Relaxed crystal structures

YMg2Ni9 (R-3m), relaxed in r2SCAN:
{"group": "R-3m", "cell": {"a": 4.809, "c": 23.394}, "sites": [["Y", "3a", 0, 0, 0], ["Mg", "6c", 0, 0, 0.144], ["Ni", "3b", 0, 0, 0.5], ["Ni", "6c", 0, 0, 0.3337], ["Ni", "18h", 0.5013, 0.4987, 0.0842]]}

Zr2TiNi9 (R-3m), relaxed in r2SCAN:
{"group": "R-3m", "cell": {"a": 5.192, "c": 19.032}, "sites": [["Ti", "3a", 0, 0, 0], ["Zr", "6c", 0, 0, 0.2184], ["Ni", "9e", 0.5, 0, 0], ["Ni", "18h", 0.4906, 0.5094, 0.2254]]}

HfTi2Ni9 (R-3m), relaxed in PBE:
{"group": "R-3m", "cell": {"a": 5.172, "c": 18.958}, "sites": [["Hf", "3a", 0, 0, 0], ["Ti", "6c", 0, 0, 0.2191], ["Ni", "9e", 0.5, 0, 0], ["Ni", "18h", 0.4928, 0.5072, 0.2213]]}

Ti2NbNi9 (R-3m), relaxed in r2SCAN:
{"group": "R-3m", "cell": {"a": 5.071, "c": 18.803}, "sites": [["Nb", "3a", 0, 0, 0], ["Ti", "6c", 0, 0, 0.2183], ["Ni", "9e", 0.5, 0, 0], ["Ni", "18h", 0.4945, 0.5055, 0.2227]]}

HfTi2Ni9 (R3m), relaxed in r2SCAN:
{"group": "R3m", "cell": {"a": 5.115, "c": 18.745}, "sites": [["Ti", "3a", 0, 0, 0], ["Hf", "3a", 0, 0, 0.2198], ["Ti", "3a", 0, 0, 0.7822], ["Ni", "9b", 0.503, 0.497, 0.0018], ["Ni", "9b", 0.4935, 0.5065, 0.2231], ["Ni", "9b", 0.508, 0.492, 0.7754]]}

HfTi2Ni9 (R3m), relaxed in PBE:
{"group": "R3m", "cell": {"a": 5.172, "c": 18.954}, "sites": [["Ti", "3a", 0, 0, 0], ["Hf", "3a", 0, 0, 0.2199], ["Ti", "3a", 0, 0, 0.7822], ["Ni", "9b", 0.5031, 0.4969, 0.0018], ["Ni", "9b", 0.4939, 0.5061, 0.2231], ["Ni", "9b", 0.5076, 0.4924, 0.7754]]}

ScZr2Ni9 (R-3m), relaxed in r2SCAN:
{"group": "R-3m", "cell": {"a": 5.258, "c": 19.069}, "sites": [["Sc", "3a", 0, 0, 0], ["Zr", "6c", 0, 0, 0.2185], ["Ni", "9e", 0.5, 0, 0], ["Ni", "18h", 0.4873, 0.5127, 0.2234]]}
